Relaxed point defects in HfMo3O8 (P3m1)

Each is one defect in a periodic cell, named by the atoms that it adds and removes. Nearby atoms may have rearranged, and its site needn't be the most stable one. Unless it was free, the lattice is the bulk crystal's, which may come from another functional.

O in place of one Mo atom (Hf6Mo17O49, charge -1, atomic moments summing to 0.9 μB), loosely relaxed in r2SCAN:
72
Lattice="0 0 9.7655 8.5529 4.938 0 0 9.876 0" pbc="T T T"
Mo 0.133 4.769 0.025
Mo 7.321 7.347 0.029
Mo 4.212 2.548 0.144
O 0.637 2.907 0.101
Mo 2.812 9.747 0.109
O 1.4 5.709 1.14
O 4.251 5.716 1.076
O 7.142 5.779 1.125
O 5.576 8.093 1.076
O 0 8.269 1.079
O 4.384 10.631 1.096
O 7.184 10.859 1.066
O 3.035 3.284 1.291
O 1.555 10.512 1.26
O 2.84 8.166 1.414
O 5.722 13.102 1.387
O 7.746 8.679 1.509
Hf 5.953 9.729 2.231
Hf 2.894 4.956 2.404
Hf 0.075 9.879 2.377
O 0.013 1.655 3.675
O 1.436 4.118 3.671
O 4.301 4.113 3.688
O 2.918 6.574 3.704
O 1.453 9.049 3.698
O 4.372 9.048 3.683
O 5.76 11.45 3.682
O 7.183 13.958 3.681
O 7.102 9.077 3.842
O 2.89 11.51 3.94
O 0.046 6.559 3.964
O 5.754 6.581 3.97
Mo 1.307 2.551 4.906
Mo 5.745 4.732 4.9
Mo 1.629 7.499 4.913
Mo 4.184 7.512 4.922
Mo 2.926 9.684 4.88
Mo 4.491 12.395 4.875
Mo 7.004 12.397 4.902
Mo 0.041 4.752 4.958
Mo 7.32 7.481 4.966
O 2.887 3.276 5.966
O 4.315 5.749 5.984
O 7.164 5.713 5.951
O 1.486 5.771 5.952
O 0.035 8.208 5.99
O 1.461 10.691 5.964
O 4.318 10.691 6.011
O 5.749 8.219 6.07
O 7.171 10.684 6.057
O 0.075 3.263 6.347
O 2.898 8.244 6.302
O 5.729 13.137 6.291
Hf 2.875 4.906 7.209
Hf 0.063 9.878 7.217
Hf 5.702 9.902 7.322
O 1.327 4.551 8.441
O 8.126 6.443 8.437
O 7.112 4.11 8.512
O 2.849 6.598 8.517
O 4.187 4.087 8.587
O 4.304 9.044 8.572
O 1.418 9.1 8.577
O 5.732 11.518 8.644
O 7.104 9.057 8.733
O 5.699 6.598 8.838
O 8.521 11.509 8.841
O 2.994 11.461 8.874
Mo 5.663 4.705 9.743
Mo 4.09 7.48 9.743
Mo 1.594 7.522 9.754
Mo 7.002 12.477 9.753

O in place of one Mo atom (Hf6Mo17O49, charge -3, atomic moments summing to 0.9 μB), loosely relaxed in r2SCAN:
72
Lattice="0 0 9.7655 8.5529 4.938 0 0 9.876 0" pbc="T T T"
Mo 5.703 4.736 0.005
Mo 1.599 7.509 0.005
Mo 4.36 2.546 0.119
Mo 2.832 9.763 0.112
O 0.689 2.896 0.232
O 5.591 8.127 1.038
O 7.162 10.85 1.036
O 1.413 5.731 1.121
O 4.253 5.737 1.086
O 7.148 5.792 1.125
O 0.013 8.265 1.088
O 4.424 10.613 1.096
O 3.12 3.269 1.315
O 1.579 10.475 1.305
O 2.875 8.166 1.42
O 5.768 13.183 1.426
O 7.753 8.694 1.616
Hf 5.979 9.719 2.231
Hf 0.033 0.029 2.328
Hf 2.843 4.902 2.328
O 0.004 1.653 3.688
O 1.422 4.11 3.683
O 4.292 4.123 3.697
O 2.907 6.554 3.699
O 1.431 9.038 3.695
O 4.365 9.038 3.678
O 5.76 11.455 3.681
O 7.182 13.962 3.695
O 7.09 9.075 3.883
O 2.874 11.509 3.926
O 0.028 6.549 3.965
O 5.747 6.576 3.967
Mo 1.301 2.544 4.911
Mo 5.732 4.732 4.902
Mo 1.615 7.486 4.905
Mo 4.166 7.494 4.911
Mo 2.904 9.677 4.857
Mo 4.475 12.402 4.86
Mo 6.999 12.403 4.909
Mo 0.04 4.749 4.973
Mo 7.309 7.47 4.978
O 2.883 3.267 5.971
O 4.3 5.746 5.986
O 7.154 5.707 5.96
O 1.487 5.762 5.958
O 0.026 8.212 5.991
O 1.458 10.68 5.963
O 4.288 10.692 5.984
O 5.728 8.208 6.064
O 7.156 10.685 6.057
O 2.883 8.242 6.287
O 5.709 13.134 6.288
O 0.068 3.254 6.352
Hf 2.858 4.88 7.262
Hf 0.054 9.903 7.262
Hf 5.655 9.908 7.304
O 1.316 4.51 8.417
O 8.164 6.477 8.424
O 7.113 4.115 8.494
O 2.841 6.594 8.5
O 4.223 4.093 8.595
O 4.296 9.032 8.561
O 1.421 9.109 8.591
O 7.079 9.08 8.64
O 5.728 11.514 8.572
O 5.686 6.582 8.831
O 8.546 11.543 8.837
O 3.011 11.434 8.896
Mo 4.089 7.455 9.745
Mo 6.99 12.492 9.748
Mo 0.067 4.731 9.76
Mo 7.34 7.451 9.764

Hf in place of one O atom (Hf7Mo18O47, charge +2), loosely relaxed in r2SCAN:
72
Lattice="0 0 9.7655 8.5529 4.938 0 0 9.876 0" pbc="T T T"
Mo 5.722 4.754 0.004
Mo 1.593 7.517 0.033
Mo 2.833 9.69 0.002
Mo 6.962 12.456 0.027
Mo 1.29 2.519 0.104
Mo 7.268 7.448 0.107
O 2.831 3.291 1.14
O 4.339 5.799 1.101
O 5.717 8.224 1.129
O 4.207 10.74 1.107
O 7.099 5.736 1.159
O 1.467 5.752 1.199
O 1.451 10.674 1.151
O 7.081 10.683 1.194
O 8.552 13.132 1.151
O 5.67 3.295 1.413
O 2.882 8.236 1.415
Hf 0.005 0.009 2.387
Hf 3.127 4.908 2.373
Hf 5.428 9.843 2.367
Hf 8.551 10.019 2.426
O 0.001 1.686 3.568
O 1.432 4.117 3.561
O 7.122 9.047 3.557
O 4.315 4.066 3.729
O 2.852 6.519 3.725
O 1.401 9.018 3.726
O 4.233 9.012 3.725
O 5.699 11.448 3.727
O 7.15 13.95 3.718
O -0.001 6.524 3.899
O 5.707 6.545 3.984
O 2.847 11.481 3.985
Mo 1.257 2.527 4.913
Mo 5.747 4.728 4.947
Mo 4.127 7.45 4.949
Mo 7.3 7.46 4.916
Mo 2.813 9.666 4.949
Mo 1.593 7.467 4.953
Mo 4.429 12.383 4.95
Mo 6.959 12.406 4.951
Mo 0.002 4.717 5.078
O 2.871 3.277 5.991
O 4.297 5.724 6.001
O 7.135 5.738 6.009
O -0.001 8.202 6.018
O 5.681 8.219 5.983
O 1.409 10.672 6.002
O 4.244 10.667 6.022
O 1.431 5.745 6.078
O 7.117 10.683 6.07
O 2.841 8.193 6.347
O 5.711 13.133 6.348
O 0.001 3.17 6.357
Hf 0.005 0.008 7.243
Hf 2.89 4.907 7.21
Hf 5.669 9.845 7.213
O 1.47 4.005 8.503
O 7.084 8.938 8.506
O 4.265 4.122 8.577
O 2.846 6.535 8.607
O 1.403 9.041 8.577
O 4.285 9.064 8.572
O 5.712 11.468 8.614
O 7.147 13.979 8.576
O 0.002 1.58 8.665
O 5.719 6.565 8.809
O 2.832 11.502 8.805
O 8.551 11.575 8.852
Mo 0.001 4.699 9.466
Mo 4.421 2.561 9.753
Mo 4.124 7.501 9.751

Hf in place of one O atom (Hf7Mo18O47, charge +4), loosely relaxed in r2SCAN:
72
Lattice="0 0 9.7655 8.5529 4.938 0 0 9.876 0" pbc="T T T"
Mo 5.708 4.766 0.044
Mo 1.571 7.482 0.046
Mo 4.131 7.49 0.042
Mo 7.264 7.495 0.047
Mo 8.549 9.711 0.043
Mo 6.979 12.434 0.044
O 1.417 5.752 1.141
O 4.281 5.753 1.132
O 7.129 5.773 1.139
O 0.01 8.226 1.137
O 5.69 8.231 1.141
O 7.119 10.706 1.134
O 1.475 0.856 1.298
O 2.847 3.226 1.308
O 4.194 10.746 1.337
O 0.023 3.277 1.41
O 5.681 3.282 1.42
O 2.848 8.253 1.414
Hf 2.857 5.134 2.43
Hf 5.865 9.786 2.435
Hf 8.386 14.714 2.426
Hf 2.81 1.661 2.514
O 0.095 1.599 3.721
O 1.514 4.061 3.72
O 4.2 4.065 3.722
O 2.853 6.658 3.727
O 7.194 9.016 3.724
O 4.284 9.138 3.727
O 1.432 9.15 3.723
O 5.635 11.476 3.728
O 7.067 13.953 3.72
O 0.004 6.584 3.977
O 5.705 6.582 3.977
Mo 0.08 4.741 4.92
Mo 5.637 4.741 4.922
Mo 7.338 7.438 4.923
Mo 1.561 7.569 4.927
Mo 4.148 7.569 4.925
Mo 6.929 12.383 4.924
Mo 1.337 2.524 5.066
Mo 2.858 9.767 5.058
Mo 4.373 12.397 5.055
O 7.109 5.734 5.983
O 1.435 5.793 5.987
O 4.264 5.788 5.975
O 5.738 8.218 5.987
O 7.151 10.67 5.975
O 8.523 13.164 5.984
O 2.855 3.286 6.121
O 1.43 10.698 6.118
O 4.274 10.702 6.12
O 5.712 13.17 6.35
O 2.856 8.219 6.353
O 8.541 8.24 6.35
Hf 2.855 5.027 7.23
Hf 5.783 9.833 7.226
Hf 8.48 14.771 7.235
O 1.441 4.148 8.583
O 4.258 4.141 8.591
O 2.853 6.562 8.614
O 8.534 6.558 8.586
O 1.395 9.057 8.592
O 4.313 9.059 8.592
O 7.105 9.068 8.618
O 5.714 11.49 8.593
O 7.143 13.999 8.607
O 2.85 1.646 8.898
O 5.7 6.582 8.859
O 8.549 11.523 8.859
Mo 1.209 2.597 9.697
Mo 4.492 2.593 9.715
Mo 2.854 9.629 9.708

Hf in place of one O atom (Hf7Mo18O47, charge +6), loosely relaxed in r2SCAN:
72
Lattice="0 0 9.7655 8.5529 4.938 0 0 9.876 0" pbc="T T T"
Mo 0.007 4.777 0.046
Mo 5.707 4.776 0.042
Mo 4.132 7.494 0.04
Mo 7.269 7.488 0.046
Mo 6.986 12.433 0.045
Mo 1.562 7.495 0.055
O 1.419 5.759 1.145
O 4.283 5.76 1.129
O 7.124 5.775 1.138
O 0.003 8.239 1.145
O 5.694 8.217 1.136
O 7.122 10.701 1.131
O 1.49 0.868 1.33
O 2.86 3.227 1.317
O 4.228 10.733 1.304
O 0.025 3.279 1.411
O 5.67 3.279 1.406
O 2.854 8.28 1.405
Hf 8.388 4.864 2.414
Hf 2.865 5.127 2.396
Hf 5.866 9.769 2.393
Hf 2.877 11.523 2.496
O 1.511 4.075 3.74
O 7.061 4.087 3.723
O 2.85 6.652 3.717
O 7.176 9.012 3.728
O 4.259 9.138 3.746
O 5.627 11.468 3.73
O 0.054 1.617 3.802
O 4.217 4.079 3.77
O 1.399 9.121 3.751
O 0 6.556 4
O 5.722 6.592 3.981
Mo 0.066 4.742 4.908
Mo 5.617 4.754 4.913
Mo 7.3 7.444 4.928
Mo 1.559 7.544 4.929
Mo 4.128 7.568 4.905
Mo 6.933 12.388 4.913
Mo 1.464 2.568 5.094
Mo 2.783 9.814 5.06
Mo 4.381 12.274 5.082
O 7.097 5.738 5.957
O 1.431 5.785 5.973
O 4.261 5.799 5.963
O 5.727 8.22 5.962
O 7.151 10.657 5.956
O 8.505 13.154 5.973
O 1.406 0.836 6.115
O 2.888 3.302 6.13
O 4.263 10.673 6.143
O 5.672 3.339 6.328
O 8.552 8.131 6.326
O 2.877 8.25 6.333
Hf 8.456 4.882 7.262
Hf 2.861 5.066 7.278
Hf 5.805 9.817 7.272
O 1.448 4.145 8.58
O 4.259 4.149 8.586
O 7.133 4.121 8.602
O 8.544 6.546 8.597
O 2.847 6.583 8.611
O 1.391 9.06 8.583
O 4.311 9.06 8.585
O 7.124 9.054 8.608
O 5.722 11.496 8.574
O 2.851 1.653 8.879
O 0.001 6.586 8.862
O 5.706 6.587 8.852
Mo 1.219 2.593 9.703
Mo 2.85 9.645 9.696
Mo 4.49 12.466 9.697

Hf in place of one O atom (Hf7Mo18O47, charge +3, atomic moments summing to 0.9 μB), loosely relaxed in r2SCAN:
72
Lattice="0 0 9.7655 8.5529 4.938 0 0 9.876 0" pbc="T T T"
Mo 5.725 4.748 0.012
Mo 1.593 7.512 0.021
Mo 2.827 9.684 0.009
Mo 6.959 12.451 0.015
Mo 1.293 2.51 0.099
Mo 7.262 7.44 0.104
O 2.824 3.286 1.141
O 4.336 5.793 1.107
O 5.725 8.219 1.131
O 4.21 10.734 1.11
O 1.465 5.725 1.177
O 7.109 5.735 1.168
O 1.441 10.675 1.16
O 7.081 10.653 1.167
O 8.551 13.083 1.182
O 5.678 3.28 1.412
O 2.874 8.223 1.415
Hf 3.124 4.899 2.368
Hf 5.429 9.834 2.362
Hf 0.005 9.861 2.388
Hf 8.549 10.207 2.438
O 0.001 1.658 3.614
O 1.365 4.15 3.564
O 7.19 9.082 3.562
O 4.315 4.069 3.724
O 2.835 6.517 3.732
O 1.403 9.013 3.736
O 4.237 9.01 3.72
O 5.718 11.448 3.732
O 7.152 13.948 3.73
O 0.001 6.557 3.953
O 5.704 6.552 3.967
O 2.852 11.49 3.967
Mo 1.279 2.531 4.9
Mo 5.746 4.735 4.94
Mo 4.124 7.451 4.936
Mo 7.278 7.467 4.903
Mo 2.815 9.673 4.942
Mo 4.435 12.385 4.937
Mo 1.599 7.478 4.979
Mo 6.957 12.417 4.977
Mo 0.004 4.713 5.116
O 2.862 3.291 5.958
O 4.308 5.737 5.998
O 7.134 5.753 5.999
O -0.001 8.204 6.041
O 5.691 8.232 5.955
O 1.407 10.687 5.987
O 4.235 10.679 6.015
O 1.431 5.739 6.1
O 7.116 10.675 6.089
O 0.001 3.151 6.35
O 2.862 8.208 6.351
O 5.692 13.148 6.35
Hf 0.002 0.026 7.242
Hf 2.921 4.91 7.209
Hf 5.637 9.851 7.213
O 1.473 3.982 8.471
O 7.081 8.911 8.47
O 4.265 4.119 8.587
O 2.847 6.53 8.605
O 1.4 9.037 8.582
O 4.283 9.058 8.582
O 5.709 11.465 8.609
O 7.151 13.976 8.582
O 0.002 1.564 8.67
O 5.723 6.555 8.812
O 2.827 11.494 8.809
O 8.55 11.556 8.859
Mo 8.55 9.599 9.399
Mo 4.419 2.554 9.758
Mo 4.123 7.494 9.756

Hf in place of one O atom (Hf7Mo18O47, charge +5, atomic moments summing to 1 μB), loosely relaxed in r2SCAN:
72
Lattice="0 0 9.7655 8.5529 4.938 0 0 9.876 0" pbc="T T T"
Mo 0.001 4.772 0.044
Mo 5.707 4.774 0.044
Mo 1.568 7.486 0.049
Mo 4.132 7.494 0.042
Mo 7.266 7.489 0.049
Mo 6.985 12.431 0.045
O 1.414 5.754 1.142
O 4.28 5.756 1.133
O 7.129 5.772 1.142
O 0.008 8.227 1.142
O 5.691 8.226 1.141
O 7.122 10.703 1.133
O 1.479 0.859 1.306
O 2.848 3.228 1.306
O 4.202 10.742 1.327
O 0.028 3.277 1.411
O 5.674 3.279 1.411
O 2.849 8.26 1.414
Hf 8.39 4.843 2.421
Hf 2.856 5.132 2.414
Hf 5.862 9.784 2.414
Hf 2.828 1.661 2.502
O 1.509 4.061 3.734
O 4.202 4.069 3.735
O 7.064 4.079 3.719
O 2.85 6.654 3.724
O 7.187 9.016 3.723
O 1.427 9.141 3.748
O 4.279 9.138 3.737
O 5.635 11.477 3.734
O 0.086 1.603 3.753
O 0.011 6.575 3.988
O 5.706 6.596 3.987
Mo 0.07 4.74 4.912
Mo 5.637 4.741 4.922
Mo 7.321 7.446 4.924
Mo 1.559 7.556 4.927
Mo 4.139 7.564 4.916
Mo 6.926 12.386 4.92
Mo 1.388 2.512 5.074
Mo 2.865 9.807 5.064
Mo 4.359 12.38 5.057
O 7.109 5.735 5.969
O 1.434 5.788 5.974
O 4.262 5.792 5.969
O 5.734 8.221 5.973
O 7.151 10.666 5.968
O 8.521 13.161 5.972
O 2.86 3.291 6.128
O 1.421 10.695 6.118
O 4.277 10.701 6.129
O 0.011 3.27 6.338
O 5.698 3.292 6.344
O 2.845 8.245 6.342
Hf 5.793 9.829 7.249
Hf 2.858 5.041 7.252
Hf 8.469 14.762 7.252
O 1.443 4.147 8.58
O 4.259 4.142 8.59
O 7.137 4.12 8.607
O 2.851 6.571 8.613
O 8.535 6.553 8.584
O 1.392 9.057 8.59
O 4.312 9.059 8.587
O 7.112 9.061 8.616
O 5.716 11.491 8.591
O 2.848 1.646 8.891
O 0 6.582 8.859
O 5.701 6.586 8.858
Mo 1.208 2.596 9.692
Mo 4.485 2.589 9.706
Mo 2.852 9.63 9.702

Mo in place of one O atom (Hf6Mo19O47, charge +2), loosely relaxed in r2SCAN:
72
Lattice="0 0 9.7655 8.5529 4.938 0 0 9.876 0" pbc="T T T"
Mo 5.7 4.724 0.035
Mo 1.609 7.512 0.038
Mo 4.123 7.459 0.024
Mo 2.876 9.684 0.004
Mo 4.446 12.415 0.01
Mo 7.01 12.453 0.024
Mo 1.332 2.526 0.076
O 2.899 3.253 1.148
O 7.119 5.677 1.085
O 1.494 5.809 1.093
O 4.288 5.758 1.13
O 0.011 8.217 1.13
O 1.479 10.67 1.137
O 4.252 10.708 1.118
O 5.951 8.206 1.326
O 7.269 10.498 1.319
O 2.883 8.228 1.43
O 5.718 13.138 1.428
Mo 8.017 8.538 2.032
Hf 2.877 4.932 2.338
Hf 0.02 9.861 2.332
Hf 5.532 9.98 2.418
O 1.215 4.095 3.443
O 8.468 6.783 3.438
O 4.247 4.133 3.715
O 7.159 4.144 3.723
O 2.844 6.546 3.729
O 1.395 9.072 3.712
O 4.262 9.051 3.721
O 5.7 11.54 3.725
O 6.996 9.133 3.811
O 2.834 1.657 3.971
O 5.693 6.601 3.99
O 8.536 11.523 3.99
Mo 1.247 2.575 4.892
Mo 4.419 2.572 4.938
Mo 5.694 4.762 4.918
Mo 1.572 7.507 4.921
Mo 4.101 7.496 4.938
Mo 2.836 9.703 4.935
Mo 6.968 12.462 4.938
Mo 7.246 7.487 4.971
Mo 8.548 9.735 4.97
O 1.352 0.845 5.931
O 2.795 3.335 5.942
O 1.427 5.735 5.995
O 4.283 5.764 6.016
O 7.147 5.774 5.997
O 0.002 8.218 6.025
O 4.265 10.706 6.03
O 7.128 10.71 6.042
O 5.694 8.218 6.053
O 0.023 3.279 6.328
O 5.687 3.313 6.333
O 2.825 8.236 6.332
Hf 2.877 4.932 7.241
Hf 0.015 9.859 7.245
Hf 5.715 9.873 7.252
O 0.075 1.576 8.611
O 1.527 4.084 8.61
O 4.268 4.084 8.573
O 2.893 6.575 8.581
O 4.366 9.035 8.63
O 7.163 9.034 8.634
O 1.446 9.072 8.568
O 5.76 11.45 8.64
O 7.151 13.959 8.578
O 5.667 6.532 8.839
O 0.025 6.638 8.836
O 2.906 11.486 8.81
Mo 0.095 4.777 9.764
Mo 7.309 7.409 9.757

Mo in place of one O atom (Hf6Mo19O47, charge +4, atomic moments summing to 1.8 μB), loosely relaxed in r2SCAN:
72
Lattice="0 0 9.7655 8.5529 4.938 0 0 9.876 0" pbc="T T T"
Mo 1.227 2.539 0.017
Mo 5.676 4.767 0.031
Mo 7.27 7.448 0.018
Mo 1.533 7.509 0.016
Mo 4.083 7.485 0.003
Mo 2.814 9.67 0.018
Mo 8.524 9.67 0.004
Mo 6.965 12.407 0.031
O 1.43 0.826 1.131
O 4.23 5.723 1.09
O 7.092 5.731 1.114
O 1.332 5.782 1.115
O 5.673 8.141 1.113
O 7.071 10.679 1.092
O 8.509 13.154 1.111
O 2.873 3.246 1.282
O 4.248 10.741 1.282
O 5.584 3.224 1.418
O 2.811 8.209 1.418
O 8.516 8.205 1.419
Hf 2.731 5.148 2.349
Hf 8.54 14.804 2.344
Hf 5.824 9.666 2.35
Mo 4.04 2.332 2.696
O 0.004 1.617 3.694
O 1.46 4.135 3.706
O 4.229 4.111 3.687
O 2.846 6.622 3.714
O 7.159 9.031 3.714
O 1.404 9.07 3.695
O 4.31 9.072 3.705
O 5.674 11.485 3.689
O 7.113 13.981 3.684
O 5.703 6.559 3.974
O 8.532 11.534 3.974
Mo 1.285 2.54 4.913
Mo 0.03 4.747 4.921
Mo 5.701 4.771 4.917
Mo 1.566 7.537 4.919
Mo 4.126 7.526 4.92
Mo 7.311 7.461 4.919
Mo 2.844 9.72 4.914
Mo 6.985 12.426 4.917
Mo 4.282 2.474 5.134
O 1.42 0.82 5.977
O 4.242 5.748 5.954
O 7.109 5.723 5.978
O 1.398 5.792 5.998
O 5.714 8.193 5.994
O 7.099 10.677 5.953
O 8.51 13.174 5.976
O 2.813 3.285 6.073
O 4.252 10.671 6.073
O 0.027 3.264 6.313
O 2.841 8.267 6.312
O 5.742 13.188 6.328
Hf 8.535 4.928 7.245
Hf 2.809 5.016 7.238
Hf 5.748 9.799 7.238
O 4.26 4.131 8.517
O 5.707 11.498 8.517
O 0.002 1.614 8.572
O 1.46 4.118 8.623
O 7.127 4.115 8.594
O 2.81 6.58 8.571
O 7.104 9.02 8.573
O 1.4 9.07 8.571
O 4.296 9.08 8.622
O 2.829 1.634 8.836
O 5.677 6.549 8.826
O 8.51 11.517 8.827
Mo 4.436 2.561 9.612

Mo in place of one O atom (Hf6Mo19O47, charge +6), loosely relaxed in r2SCAN:
72
Lattice="0 0 9.7655 8.5529 4.938 0 0 9.876 0" pbc="T T T"
Mo 2.867 9.637 0.004
Mo 6.934 12.411 0.005
Mo 7.051 7.47 0.09
O 4.306 5.759 1.049
O 1.424 10.562 1.042
O 7.017 10.7 1.049
O 7.024 5.713 1.113
O 0.003 8.183 1.081
O 4.228 10.677 1.129
O 5.658 8.197 1.228
O 2.525 3.24 1.34
O 1.203 5.465 1.333
O 2.818 8.075 1.36
O 5.651 13.133 1.385
Mo 0.552 3.549 2.028
Hf 8.506 4.91 2.282
Hf 3.031 5.046 2.359
Hf 5.64 9.949 2.396
O 0.131 1.845 3.419
O 7.376 9.075 3.428
O 4.292 4.149 3.719
O 7.164 4.14 3.684
O 2.883 6.574 3.729
O 1.396 9.11 3.702
O 5.738 11.534 3.716
O 1.556 4.195 3.77
O 4.266 9.086 3.824
O 5.724 6.668 3.905
O 2.893 11.531 3.941
O 0.068 6.642 3.976
Mo 7.34 7.537 4.845
Mo 4.471 2.596 4.922
Mo 5.748 4.793 4.893
Mo 1.607 7.547 4.891
Mo 2.83 9.805 4.878
Mo 7.02 12.481 4.899
Mo 1.338 2.579 4.952
Mo 0.036 4.844 4.953
Mo 4.209 7.324 4.989
O 7.193 5.821 5.898
O 5.779 8.263 5.873
O 7.14 10.687 5.934
O 1.413 0.837 5.955
O 2.864 3.301 6.023
O 1.454 5.816 6.007
O 0.056 8.247 5.982
O 4.269 10.761 5.974
O 4.251 5.782 6.057
O 3.088 8.38 6.231
O 5.775 3.341 6.295
O 8.551 8.243 6.296
Hf 8.492 4.949 7.243
Hf 5.68 9.883 7.182
Hf 2.738 4.869 7.322
O 1.412 9.012 8.52
O 5.649 11.495 8.536
O 7.114 13.969 8.535
O 1.349 4.049 8.628
O 4.171 4.069 8.608
O 8.442 6.526 8.642
O 4.311 9.028 8.552
O 7.001 9.008 8.561
O 2.788 6.5 8.67
O 5.66 6.52 8.708
O 2.856 11.451 8.822
O 8.535 11.554 8.808
Mo 1.228 2.391 9.744
Mo 5.682 4.704 9.723
Mo 1.507 7.519 9.727
Mo 4.188 7.478 9.732
Mo 8.413 9.69 9.72
Mo 4.428 12.355 9.746

Mo in place of one O atom (Hf6Mo19O47, charge -2), loosely relaxed in r2SCAN:
72
Lattice="0 0 9.7655 8.5529 4.938 0 0 9.876 0" pbc="T T T"
Mo 0.005 4.765 0.149
Mo 1.293 2.56 0.18
Mo 7.255 7.501 0.181
O 2.971 3.29 1.135
O 4.297 5.777 1.074
O 5.58 8.23 1.135
O 4.247 10.711 1.078
O 8.552 13.164 1.08
O 7.06 5.69 1.155
O 1.446 5.849 1.171
O 1.487 10.625 1.151
O 7.107 10.787 1.165
O 5.705 3.294 1.385
O 2.846 8.23 1.385
Hf 2.93 4.971 2.298
Hf 5.627 9.914 2.294
Hf 8.551 14.771 2.312
Mo 0.002 3.454 2.595
O 0.005 1.566 3.589
O 1.633 4.155 3.644
O 6.914 9.069 3.64
O 4.295 4.122 3.698
O 2.862 6.577 3.697
O 1.403 9.045 3.705
O 4.258 9.067 3.697
O 5.695 11.512 3.699
O 7.152 13.981 3.703
O 5.686 6.574 3.965
O 2.863 11.511 3.961
O 8.551 11.515 3.96
Mo 1.293 2.571 4.903
Mo 0 4.736 4.891
Mo 5.705 4.751 4.929
Mo 1.578 7.49 4.931
Mo 4.111 7.492 4.928
Mo 7.263 7.504 4.905
Mo 2.85 9.689 4.926
Mo 4.442 12.427 4.93
Mo 6.978 12.434 4.931
O 2.876 3.268 6.038
O 4.246 5.739 6.009
O 1.431 5.765 6.009
O 7.121 5.751 6.004
O 5.676 8.207 6.038
O 0 8.263 6.02
O 1.43 10.689 5.996
O 4.304 10.674 6.013
O 7.118 10.703 6.002
O 0 3.265 6.312
O 2.842 8.224 6.326
O 5.707 13.162 6.327
Hf 2.793 4.896 7.242
Hf 5.77 9.836 7.241
Hf 0.003 0.089 7.252
O 4.254 4.124 8.536
O 7.153 4.139 8.538
O 2.829 6.55 8.537
O 1.401 9.074 8.538
O 4.297 9.062 8.533
O 5.722 11.49 8.537
O -0.001 1.626 8.741
O 1.444 4.114 8.706
O 7.113 9.055 8.704
O 5.675 6.572 8.828
O 2.873 11.507 8.829
O 8.55 11.543 8.824
Mo 5.706 4.757 9.748
Mo 4.103 7.499 9.741
Mo 2.847 9.689 9.745
Mo 4.445 12.434 9.748
Mo 6.972 12.442 9.748
Mo 1.577 7.498 9.757

Mo in place of one O atom (Hf6Mo19O47, charge -4), loosely relaxed in r2SCAN:
72
Lattice="0 0 9.7655 8.5529 4.938 0 0 9.876 0" pbc="T T T"
Mo 1.281 2.552 0.175
Mo 7.259 7.486 0.184
Mo 8.548 9.714 0.169
O 2.957 3.297 1.144
O 7.063 5.668 1.147
O 4.298 5.774 1.079
O 1.475 5.852 1.141
O 4.259 10.707 1.09
O 8.546 13.145 1.084
O 5.589 8.217 1.153
O 1.485 10.609 1.151
O 7.085 10.799 1.153
O 5.701 3.293 1.391
O 2.85 8.228 1.393
Hf 2.92 4.985 2.315
Hf 0.002 9.812 2.309
Hf 5.654 9.905 2.308
Mo 0.024 3.29 2.639
O 1.595 4.21 3.627
O 8.545 6.399 3.638
O 6.977 9.143 3.642
O 4.289 4.128 3.684
O 2.866 6.59 3.681
O 1.419 9.041 3.685
O 4.27 9.077 3.687
O 5.685 11.521 3.688
O 7.14 13.973 3.687
O 5.674 6.568 3.947
O 0.003 6.612 3.953
O 2.873 11.512 3.954
Mo 1.282 2.559 4.889
Mo 0.011 4.773 4.885
Mo 5.704 4.754 4.931
Mo 1.584 7.504 4.933
Mo 4.118 7.502 4.928
Mo 7.268 7.485 4.878
Mo 2.855 9.695 4.929
Mo 4.437 12.437 4.931
Mo 6.971 12.437 4.929
O 2.881 3.29 6.024
O 4.244 5.744 6.017
O 7.103 5.732 6.027
O 1.441 5.789 6.023
O 5.666 8.227 6.023
O 0.001 8.27 6.017
O 1.438 10.674 6.019
O 4.311 10.682 6.018
O 7.112 10.722 6.019
O 2.852 8.233 6.33
O 8.541 8.228 6.3
O 5.703 13.166 6.33
Hf 2.791 4.907 7.249
Hf 5.777 9.832 7.247
Hf 0.003 0.09 7.252
O 4.246 4.116 8.523
O 7.144 4.139 8.525
O 2.833 6.55 8.527
O 1.408 9.071 8.517
O 4.306 9.059 8.522
O 5.707 11.495 8.524
O 1.44 4.124 8.719
O 8.545 6.559 8.724
O 7.103 9.061 8.72
O 5.669 6.568 8.824
O 2.875 11.504 8.836
O 8.546 11.556 8.826
Mo 4.106 7.498 9.746
Mo 2.855 9.68 9.75
Mo 6.959 12.447 9.743
Mo 5.693 4.751 9.75
Mo 1.578 7.507 9.76
Mo 4.438 12.432 9.762
